Relaxed structures from a DFT study of the reaction Si-O + H2S → Si-SH + H-O of one molecule with one Si-O bond in amorphous SiO2

They can include metastable forms, forms that only their symmetry keeps from distorting, and reference structures, such as a clean host or a free molecule. Many lattices were held, and may come from another functional. Learned potentials proposed many of the starting structures, and made any amorphous part.

A cell of the film with the gas or its products, at a minimum along the reaction's path (2 H, 72 O, 1 S and 36 Si atoms), relaxed in r2SCAN+rVV10:
111
Lattice="11.5768 0.2785 -0.1733 0.2785 11.6497 -0.3982 -0.1733 -0.3982 12.0152" pbc="T T T"
O 5.125 8.738 -0.188
Si 1.205 7.055 0.045
O 2.825 7.291 -0.007
Si 5.206 3.182 0.11
Si 11.285 0.29 0.226
O 11.518 1.849 0.338
H 9.206 6.444 0.327
Si 0.37 3.101 0.398
O 0.309 8.386 0.374
Si 3.833 8.348 0.711
O 2.906 9.685 0.71
O 4.213 4.203 0.923
O 1.843 3.173 1.037
O 10.85 4.245 1.005
O 9.543 6.84 1.139
O 9.423 9.38 1.134
O 5.721 2.082 1.214
O 11.529 11.121 1.213
O 1.014 6.076 1.292
Si 11.056 9.578 1.285
O 7.123 7.849 1.759
Si 8.724 8.072 1.838
Si 3.034 3.717 1.965
O 4.461 7.846 2.126
S 8.146 4.838 2.196
H 7.903 3.555 2.513
Si 10.248 4.59 2.453
Si 5.134 1.777 2.72
O 11.342 9.231 2.838
O 3.711 2.544 2.856
Si 1.181 5.859 2.871
Si 5.919 8.018 2.86
O 2.418 4.801 2.997
O 4.857 0.23 3.117
O 11.278 5.645 3.183
O 10.359 3.27 3.388
O 9.08 8.12 3.435
O 6.084 9.535 3.366
O 6.252 2.373 3.725
O 1.612 7.188 3.674
Si 5.384 10.848 3.954
O 6.061 7.007 4.12
Si 10.298 8.989 4.061
O 9.725 10.353 4.697
O 9.528 1.316 4.752
Si 9.714 2.921 4.811
O 4.088 10.368 4.787
Si 6.654 3.235 5.029
O 8.236 3.572 5.007
O 5.73 4.555 5.045
O 6.391 11.553 4.977
Si 1.208 7.749 5.146
O 11.181 8.201 5.155
Si 5.76 6.126 5.45
O 1.922 9.159 5.494
Si 9.499 0.125 5.83
O 10.686 3.488 5.993
O 4.338 6.656 6.03
Si 3.092 10.136 6.036
O 1.66 6.578 6.145
O 6.402 2.326 6.354
Si 6.647 0.75 6.618
O 6.861 6.209 6.642
O 8.205 0.338 6.79
O 10.795 0.315 6.77
O 2.303 -0.039 6.869
Si 3.03 6.277 6.918
O 3.087 4.713 7.214
O 9.067 4.908 7.411
O 3.737 9.47 7.381
Si 10.316 3.913 7.527
O 3.189 2.288 7.903
Si 7.858 5.848 7.866
O 5.891 0.352 7.986
Si 2.341 0.944 8.146
Si 10.881 1.132 8.171
O 9.968 2.481 8.237
O 2.929 7.145 8.287
O 8.45 7.276 8.347
O 11.476 4.672 8.372
O 7.104 9.632 8.361
Si 3.342 3.78 8.494
O 0.828 1.328 8.55
Si 3.611 8.548 8.716
Si 6.737 11.142 8.831
O 4.807 4.081 9.08
O 7.191 5.041 9.115
O 5.091 8.143 9.211
Si 8.071 8.595 9.174
O 10.419 0.084 9.286
O 3.03 0.199 9.386
O 9.404 9.453 9.493
O 2.278 4.137 9.654
Si 9.514 11.061 9.733
O 7.824 0.132 9.819
Si 0.72 4.436 9.947
O 2.823 9.212 9.971
O 5.625 11.196 9.994
Si 5.93 4.679 10.063
O 7.298 8.105 10.536
Si 5.735 7.658 10.61
Si 3.987 0.383 10.661
O 0.569 5.879 10.706
O 5.528 6.067 10.785
O 0.181 3.241 10.895
O 4.231 1.939 10.988
O 0.988 10.6 11.121
O 6.156 3.616 11.289
Si 2.498 10.087 11.318
O 9.909 11.29 11.263
O 3.218 -0.301 11.891

A cell of the film after the reaction (2 H, 72 O, 1 S and 36 Si atoms), relaxed in r2SCAN+rVV10:
111
Lattice="11.5768 0.2785 -0.1733 0.2785 11.6497 -0.3982 -0.1733 -0.3982 12.0152" pbc="T T T"
O 5.091 8.714 -0.235
Si 5.267 3.155 0.045
Si 1.172 7.083 0.058
O 2.801 7.274 0.057
Si 11.31 0.32 0.213
O 11.588 1.875 0.281
Si 0.373 3.146 0.43
O 0.331 8.436 0.416
H 9.028 6.132 0.709
O 9.393 7.029 0.676
Si 3.823 8.36 0.704
O 2.903 9.701 0.669
O 4.253 4.188 0.807
O 1.828 3.254 1.104
O 10.802 4.194 1.087
O 9.463 9.473 1.13
O 5.775 2.092 1.187
O 11.598 11.187 1.219
O 0.92 6.077 1.283
Si 11.089 9.656 1.311
O 7.11 7.946 1.72
Si 8.725 8.116 1.68
Si 3.114 3.777 1.91
O 4.468 7.907 2.125
H 8.034 3.861 2.277
Si 10.419 4.528 2.61
S 8.37 5.117 2.635
Si 5.176 1.801 2.694
O 3.775 2.612 2.819
Si 1.299 5.904 2.835
Si 5.933 8.077 2.843
O 2.625 4.963 2.896
O 11.347 9.34 2.876
O 4.852 0.263 3.095
O 11.508 5.534 3.279
O 9.142 8.041 3.286
O 6.085 9.579 3.392
O 10.456 3.158 3.451
O 1.644 7.282 3.591
O 6.301 2.372 3.702
Si 5.332 10.878 3.941
Si 10.275 8.939 4.026
O 6.094 7.035 4.08
O 9.621 1.181 4.75
O 4.003 10.379 4.713
O 9.639 10.23 4.768
Si 9.777 2.785 4.857
Si 6.692 3.207 5.026
O 5.841 4.575 5.002
O 6.279 11.581 5.017
O 8.294 3.409 5.061
Si 1.21 7.754 5.091
O 11.174 8.119 5.089
Si 5.822 6.145 5.412
O 1.868 9.17 5.513
Si 9.745 11.675 5.461
O 10.728 3.391 6.037
O 1.716 6.547 6.021
O 4.392 6.638 6.002
Si 3.054 10.158 6.002
O 6.34 2.34 6.358
Si 6.594 0.767 6.633
O 6.93 6.258 6.595
O 2.271 -0.016 6.836
O 10.73 0.217 6.846
O 8.152 0.345 6.756
Si 3.056 6.283 6.857
O 3.104 4.73 7.207
O 3.745 9.505 7.333
O 9.093 4.901 7.37
Si 10.319 3.883 7.544
Si 7.896 5.858 7.834
O 3.128 2.311 7.892
O 5.887 0.369 8.025
Si 2.306 0.951 8.127
Si 10.84 1.101 8.205
O 2.899 7.186 8.198
O 9.94 2.463 8.267
O 7.146 9.624 8.326
O 11.464 4.662 8.389
O 8.492 7.269 8.36
Si 3.326 3.794 8.49
O 0.791 1.299 8.555
Si 3.604 8.567 8.661
Si 6.735 11.11 8.835
O 7.185 5.03 9.042
O 4.799 4.049 9.08
O 5.073 8.126 9.159
Si 8.089 8.587 9.179
O 3.031 0.201 9.342
O 10.388 0.098 9.358
O 9.402 9.456 9.555
O 2.269 4.172 9.652
Si 9.489 11.062 9.802
O 7.791 0.114 9.879
O 2.819 9.221 9.926
Si 0.715 4.489 9.957
Si 5.949 4.669 10.018
O 5.591 11.098 9.97
O 7.263 8.124 10.511
Si 3.992 0.35 10.617
Si 5.715 7.648 10.565
O 0.575 5.948 10.685
O 5.533 6.053 10.736
O 4.315 1.894 10.928
O 0.173 3.336 10.953
O 0.967 10.586 11.08
O 6.222 3.608 11.244
Si 2.483 10.09 11.275
O 9.902 11.329 11.322
O 3.184 -0.281 11.85
